Relaxed structures: P-4m2 AlGaAs2(100) [zincblende (110)] on Fm-3m CrN(100)

3 cells of AlGaAs2(100) on 4 of CrN(100), with [001] along [01-1]; the film is strained by +1.7% and −0.4% in the plane and −0.5% along its normal. The learned potential PET-MAD placed the film on the substrate, for up to three pairs of terminations. DFT then relaxed up to 6 Å on each side of the interface, with the rest of the substrate held and the rest of the film rigid, and the same atoms of each slab alone.

The strained slab of P-4m2 AlGaAs2(100) [zincblende (110)] alone (18 Al, 36 As and 18 Ga atoms), relaxed in r2SCAN+rVV10:
72
Lattice="0 5.7655 0 -11.9412 0 0 0 0 35.84" pbc="T T F"
As -10.892 3.158 6.76
As -6.911 3.157 6.76
As -2.931 3.157 6.76
Al -8.902 4.349 7.428
Al -4.921 4.349 7.428
Al -0.941 4.349 7.428
Ga -10.89 1.903 8.888
Ga -6.91 1.903 8.888
Ga -2.929 1.903 8.888
As -8.9 0.453 8.969
As -4.919 0.453 8.969
As -0.939 0.453 8.969
As -10.89 3.306 10.941
As -6.909 3.306 10.941
As -2.929 3.306 10.941
Al -8.9 4.759 10.97
Al -4.919 4.759 10.97
Al -0.939 4.759 10.97
As -8.899 0.439 12.946
As -4.919 0.439 12.946
As -0.938 0.439 12.946
Ga -10.89 1.883 12.946
Ga -6.909 1.883 12.946
Ga -2.929 1.883 12.946
As -10.89 3.328 14.935
As -6.909 3.328 14.935
As -2.929 3.328 14.935
Al -8.899 4.766 14.935
Al -4.919 4.766 14.935
Al -0.938 4.766 14.935
As -8.899 0.439 16.924
As -4.919 0.439 16.924
As -0.938 0.439 16.924
Ga -10.89 1.883 16.924
Ga -6.909 1.883 16.924
Ga -2.929 1.883 16.924
As -10.89 3.328 18.913
As -6.909 3.328 18.913
As -2.929 3.328 18.913
Al -8.899 4.766 18.913
Al -4.919 4.766 18.913
Al -0.938 4.766 18.913
As -8.899 0.439 20.901
As -4.919 0.439 20.901
As -0.938 0.439 20.901
Ga -10.89 1.883 20.901
Ga -6.909 1.883 20.901
Ga -2.929 1.883 20.901
As -10.89 3.328 22.89
As -6.909 3.328 22.89
As -2.929 3.328 22.89
Al -8.899 4.766 22.89
Al -4.919 4.766 22.89
Al -0.938 4.766 22.89
As -8.896 0.406 24.899
As -4.916 0.406 24.899
As -0.935 0.406 24.899
Ga -10.885 1.865 24.859
Ga -6.905 1.865 24.859
Ga -2.924 1.865 24.859
As -10.891 3.341 26.848
As -6.911 3.341 26.848
As -2.93 3.341 26.848
Al -8.899 4.777 26.96
Al -4.919 4.777 26.96
Al -0.938 4.777 26.96
Ga -10.892 1.467 28.381
Ga -6.912 1.467 28.381
Ga -2.931 1.467 28.381
As -8.902 0.284 29.073
As -4.922 0.284 29.073
As -0.942 0.284 29.073

The strained slab of P-4m2 AlGaAs2(100) [zincblende (110)] alone (18 Al, 36 As and 18 Ga atoms), relaxed in r2SCAN+rVV10:
72
Lattice="0 5.7655 0 -11.9412 0 0 0 0 35.84" pbc="T T F"
As -9.896 3.014 6.769
As -5.915 3.014 6.768
As -1.935 3.014 6.768
Ga -11.886 4.193 7.464
Ga -7.905 4.193 7.464
Ga -3.925 4.193 7.464
Al -9.895 1.74 8.881
Al -5.914 1.74 8.881
Al -1.934 1.74 8.881
As -11.885 0.302 8.989
As -7.904 0.302 8.989
As -3.924 0.302 8.989
As -9.894 3.14 10.936
As -5.913 3.141 10.936
As -1.933 3.141 10.936
Ga -11.884 4.593 10.979
Ga -7.904 4.593 10.979
Ga -3.923 4.593 10.979
As -11.885 0.285 12.947
As -7.905 0.285 12.947
As -3.924 0.285 12.947
Al -9.895 1.724 12.947
Al -5.914 1.724 12.947
Al -1.934 1.724 12.947
As -9.895 3.162 14.935
As -5.914 3.162 14.935
As -1.934 3.162 14.935
Ga -11.885 4.607 14.935
Ga -7.905 4.607 14.935
Ga -3.924 4.607 14.935
As -11.885 0.285 16.924
As -7.905 0.285 16.924
As -3.924 0.285 16.924
Al -9.895 1.724 16.924
Al -5.914 1.724 16.924
Al -1.934 1.724 16.924
As -9.895 3.162 18.913
As -5.914 3.162 18.913
As -1.934 3.162 18.913
Ga -11.885 4.607 18.913
Ga -7.905 4.607 18.913
Ga -3.924 4.607 18.913
As -11.885 0.285 20.902
As -7.905 0.285 20.902
As -3.924 0.285 20.902
Al -9.895 1.724 20.902
Al -5.914 1.724 20.902
Al -1.934 1.724 20.902
As -9.895 3.162 22.89
As -5.914 3.162 22.89
As -1.934 3.162 22.89
Ga -11.885 4.607 22.89
Ga -7.905 4.607 22.89
Ga -3.924 4.607 22.89
As -11.887 0.268 24.89
As -7.907 0.268 24.89
As -3.927 0.268 24.89
Al -9.896 1.714 24.867
Al -5.916 1.714 24.867
Al -1.935 1.714 24.867
As -9.896 3.176 26.858
As -5.915 3.176 26.858
As -1.935 3.176 26.858
Ga -11.884 4.627 26.944
Ga -7.904 4.627 26.944
Ga -3.924 4.627 26.944
Al -9.903 1.316 28.414
Al -5.923 1.316 28.414
Al -1.942 1.316 28.414
As -11.894 0.119 29.071
As -7.913 0.119 29.071
As -3.933 0.119 29.071
